Relaxed crystal structures

SnAs2Te4 (R-3m), relaxed in r2SCAN:
{"group": "R-3m", "cell": {"a": 4.181, "c": 41.83}, "sites": [["Sn", "3a", 0, 0, 0], ["As", "6c", 0, 0, 0.4245], ["Te", "6c", 0, 0, 0.1272], ["Te", "6c", 0, 0, 0.2862]]}

SrAg4As2 (R-3m), relaxed in r2SCAN:
{"group": "R-3m", "cell": {"a": 4.576, "c": 24.307}, "sites": [["Sr", "3a", 0, 0, 0], ["Ag", "6c", 0, 0, 0.1457], ["Ag", "6c", 0, 0, 0.431], ["As", "6c", 0, 0, 0.2563]]}

GeAs2Te4 (I4/mmm), relaxed in r2SCAN:
{"group": "I4/mmm", "cell": {"a": 5.802, "c": 11.588}, "sites": [["Ge", "2a", 0, 0, 0], ["As", "4d", 0, 0.5, 0.25], ["Te", "4c", 0, 0.5, 0], ["Te", "4e", 0, 0, 0.2508]]}

SrAu4As2 (R-3m), relaxed in r2SCAN:
{"group": "R-3m", "cell": {"a": 4.55, "c": 24.694}, "sites": [["Sr", "3a", 0, 0, 0], ["Au", "6c", 0, 0, 0.1494], ["Au", "6c", 0, 0, 0.4208], ["As", "6c", 0, 0, 0.255]]}
